Relaxed structures: bilayer PdAsSe

The layers stand free in vacuum.

The bilayer (8 As, 8 Pd and 8 Se atoms), relaxed in r2SCAN+rVV10:
24
Lattice="5.9703 0 0 0 6.0471 0 0 0 25.92" pbc="T T F"
Se 5.206 0.207 7.188
Se 0.764 3.23 7.188
Pd 1.464 0.983 7.891
Pd 4.507 4.006 7.891
As 3.715 1.764 8.242
As 2.255 4.788 8.242
As 3.712 1.259 10.625
As 2.258 4.282 10.625
Pd 1.479 2.046 11.044
Pd 4.491 5.07 11.044
Se 5.201 2.812 11.7
Se 0.769 5.835 11.7
Se 2.216 2.812 14.22
Se 3.754 5.835 14.22
Pd 4.464 2.046 14.876
Pd 1.506 5.07 14.876
As 0.727 1.259 15.295
As 5.243 4.282 15.295
As 0.73 1.764 17.678
As 5.24 4.788 17.678
Pd 4.449 0.983 18.029
Pd 1.522 4.006 18.029
Se 2.221 0.207 18.732
Se 3.749 3.23 18.732

One layer alone (4 As, 4 Pd and 4 Se atoms), relaxed in r2SCAN+rVV10:
12
Lattice="5.9703 0 0 0 6.0471 0 0 0 25.92" pbc="T T F"
Se 2.22 2.828 14.216
Se 3.75 5.852 14.216
Pd 4.451 2.054 14.91
Pd 1.519 5.078 14.91
As 0.73 1.272 15.275
As 5.241 4.295 15.275
As 0.73 1.752 17.668
As 5.241 4.775 17.668
Pd 4.451 0.97 18.033
Pd 1.519 3.993 18.033
Se 2.22 0.195 18.728
Se 3.75 3.219 18.728
